Relaxed surfaces of LiRb3Si2Ge2 (Pnma)

Miller indices refer to the conventional cell with roughly a = 7.9 Å, b = 9.9 Å, c = 12.9 Å. A slab's termination, or an adsorbate's site, needn't be the most stable one. Unless it was free, the lattice is the bulk crystal's, which may come from another functional.

A (001) slab (8 Ge, 4 Li, 12 Rb and 8 Si atoms), relaxed in r2SCAN:
32
Lattice="7.91 0 0 0 9.9442 0 0 0 27.3742" pbc="T T F"
Rb 2.504 5.399 7.96
Rb 2.504 9.517 7.96
Rb 5.301 2.486 9.24
Si 1.143 2.486 9.293
Si 7.825 7.458 9.257
Ge 5.7 6.197 9.555
Ge 5.7 8.719 9.555
Li 7.896 5.013 10.46
Li 7.896 9.903 10.46
Ge 2.262 1.227 11.137
Ge 2.262 3.745 11.137
Si 0.135 2.486 11.51
Si 6.764 7.458 11.475
Rb 2.811 7.458 11.633
Rb 5.239 0.5 12.931
Rb 5.239 4.472 12.931
Rb 1.284 0.5 14.443
Rb 1.284 4.472 14.443
Rb 6.766 7.458 15.741
Si 4.09 2.486 15.864
Si 2.809 7.458 15.899
Ge 6.217 1.227 16.237
Ge 6.217 3.745 16.237
Li 3.941 5.013 16.914
Li 3.941 9.903 16.914
Ge 1.745 6.197 17.819
Ge 1.745 8.719 17.819
Rb 1.346 2.486 18.134
Si 5.098 2.486 18.081
Si 3.87 7.458 18.118
Rb 6.459 5.399 19.415
Rb 6.459 9.517 19.415

A (101) slab (16 Ge, 8 Li, 24 Rb and 16 Si atoms), relaxed in r2SCAN with the first 21 atoms held:
64
Lattice="9.9442 0 0 0 15.1292 0 0 0 29.3855" pbc="T T F"
Si 2.486 11.811 12.208
Rb 5.523 7.422 12.612
Rb 9.393 7.422 12.612
Si 2.486 3.922 13.13
Ge 1.236 1.749 13.175
Ge 3.737 1.749 13.175
Rb 7.458 0.881 13.262
Ge 1.236 10.346 13.808
Ge 3.737 10.346 13.808
Rb 7.458 10.662 14.621
Rb 0.551 13.71 14.693
Rb 4.421 13.71 14.693
Rb 5.523 4.142 15.239
Rb 9.393 4.142 15.239
Rb 2.486 7.189 15.311
Ge 6.208 7.506 16.124
Ge 8.709 7.506 16.124
Rb 2.486 1.841 16.67
Ge 6.208 0.973 16.757
Ge 8.709 0.973 16.757
Si 7.458 13.929 16.802
Rb 4.521 2.821 8.101
Rb 8.924 8.264 8.479
Rb 2.258 11.428 8.82
Rb 5.013 8.451 8.973
Ge 6.186 11.721 9.296
Ge 8.669 11.737 9.31
Ge 8.716 5.007 9.827
Ge 6.212 5.22 9.945
Rb 9.589 0.121 10.031
Si 7.343 2.968 10.069
Rb 2.295 5.894 10.29
Rb 4.444 14.566 10.721
Si 7.44 10.209 10.913
Si 2.499 2.471 11.125
Si 7.413 12.581 11.33
Li 9.941 3.441 11.557
Li 4.986 3.479 11.615
Li 5.004 11.089 11.626
Li 9.871 11.167 11.626
Si 2.497 9.399 11.83
Si 7.469 4.468 11.977
Rb 0.536 10.328 17.475
Rb 4.437 10.329 17.473
Si 7.459 6.026 17.7
Si 2.488 13.352 17.807
Si 7.458 8.448 18.046
Li 0.037 6.624 18.294
Li 4.936 6.625 18.294
Li 0 14.379 18.344
Li 4.974 14.378 18.343
Si 2.486 5.153 18.57
Si 7.458 0.247 18.779
Si 2.486 7.534 18.836
Si 2.487 14.92 19.648
Rb 0.096 2.659 19.886
Rb 4.877 2.659 19.886
Rb 7.459 12.101 19.963
Ge 1.251 12.763 19.966
Ge 3.723 12.765 19.968
Ge 1.248 6.153 20.564
Ge 3.725 6.152 20.563
Rb 7.459 6.734 21.07
Rb 2.488 9.614 21.458

A (010) slab (16 Ge, 8 Li, 24 Rb and 16 Si atoms), relaxed in r2SCAN:
64
Lattice="7.91 0 0 0 12.8967 0 0 0 35.7885" pbc="T T F"
Li 7.574 12.395 8.119
Rb 2.824 2.908 8.689
Rb 6.92 4.205 8.738
Ge 5.621 0.725 9.045
Ge 2.121 6.34 9.008
Si 7.897 1.029 10.172
Rb 6.932 7.997 10.282
Rb 2.912 11.413 10.3
Si 4.057 5.638 10.407
Si 6.744 11.756 10.382
Si 3.032 7.8 10.761
Ge 5.803 0.83 11.53
Ge 1.792 5.743 11.516
Rb 2.826 2.559 12.439
Rb 6.758 4.06 12.479
Li 0.056 12.862 12.76
Li 3.953 6.434 12.967
Rb 5.137 10.245 13.297
Rb 1.265 8.809 13.648
Ge 2.271 12.237 13.977
Ge 6.159 7.026 14.355
Si 0.135 11.795 15.219
Si 1.1 1.13 15.282
Rb 5.226 1.218 15.333
Rb 1.169 5.078 15.505
Si 4.987 5.117 15.508
Si 4.013 7.343 15.573
Ge 2.268 12.149 16.477
Ge 6.129 6.891 16.855
Rb 5.246 10.29 17.155
Rb 1.155 8.889 17.495
Li 0.068 12.858 17.71
Li 3.887 6.409 18.079
Rb 2.8 2.441 18.293
Rb 6.619 3.842 18.634
Ge 5.736 0.443 18.933
Ge 1.687 5.7 19.312
Si 7.852 0.894 20.216
Rb 2.786 11.527 20.283
Si 6.878 11.565 20.28
Si 2.855 7.579 20.507
Rb 6.639 7.667 20.456
Si 3.82 5.347 20.57
Ge 5.706 0.578 21.433
Ge 1.684 5.788 21.812
Rb 2.69 2.361 22.141
Rb 6.728 3.796 22.492
Li 0.002 12.882 22.821
Li 3.899 6.414 23.028
Rb 1.129 9.007 23.35
Rb 5.107 10.509 23.31
Ge 6.062 7.279 24.258
Ge 2.163 12.191 24.273
Si 0.923 1.352 25.027
Si 5.121 5.308 25.407
Si 7.808 12.086 25.381
Rb 4.933 1.549 25.506
Rb 1.043 4.964 25.489
Si 3.968 7.478 25.616
Ge 6.244 7.173 26.743
Ge 1.834 12.788 26.78
Rb 1.131 9.356 27.1
Rb 4.945 10.653 27.05
Li 4.291 5.946 27.67

A (011) slab (16 Ge, 8 Li, 24 Rb and 16 Si atoms), relaxed in r2SCAN:
64
Lattice="7.91 0 0 0 16.2853 0 0 0 31.6501" pbc="T T F"
Li 3.552 15.235 7.59
Ge 1.922 6.706 8.99
Ge 1.682 14.622 9.081
Si 2.752 0.649 9.246
Rb 6.933 0.588 9.193
Rb 4.925 8.649 9.22
Si 0.99 8.921 9.438
Rb 7.139 12.156 9.619
Rb 4.932 4.701 9.803
Si 3.964 14.952 10.118
Si 7.878 6.963 10.483
Rb 1.315 3.674 10.702
Rb 2.739 11.662 10.944
Ge 1.918 15.782 11.281
Ge 2.186 7.779 11.35
Li 3.995 1.046 11.718
Li 0.032 9.194 11.959
Ge 6.24 2.319 12.252
Ge 5.728 10.596 12.511
Rb 6.598 14.831 12.683
Rb 5.22 6.891 13.028
Si 4.099 3.337 13.085
Si 7.863 11.595 13.327
Rb 1.194 5.699 13.884
Rb 2.795 13.939 14.095
Si 5.07 1.468 14.314
Ge 6.219 3.694 14.343
Rb 1.248 1.466 14.487
Rb 2.778 9.642 14.587
Si 6.868 9.776 14.596
Ge 5.727 12.004 14.591
Li 3.994 3.939 15.716
Li 0.039 12.207 15.934
Ge 1.772 4.142 17.059
Si 2.913 6.37 17.054
Rb 6.733 6.504 17.063
Rb 5.203 14.68 17.163
Ge 2.264 12.452 17.307
Si 1.115 14.678 17.337
Rb 6.75 2.207 17.555
Rb 5.149 10.447 17.766
Si 3.908 4.551 18.323
Rb 1.265 9.255 18.622
Si 0.144 12.809 18.566
Rb 2.643 1.316 18.967
Ge 1.773 5.55 19.139
Ge 2.285 13.827 19.398
Li 3.987 6.952 19.691
Li 0.04 15.1 19.932
Ge 6.141 8.367 20.3
Ge 5.873 0.364 20.369
Rb 6.694 4.484 20.706
Rb 5.27 12.473 20.948
Si 3.923 9.183 21.167
Si 0.009 1.194 21.532
Rb 0.977 11.445 21.847
Rb 3.184 3.99 22.031
Si 4.945 7.225 22.212
Rb 0.97 7.497 22.43
Si 6.707 15.497 22.404
Rb 2.978 15.558 22.457
Ge 5.637 1.524 22.569
Ge 5.877 9.44 22.66
Li 7.507 0.911 24.06
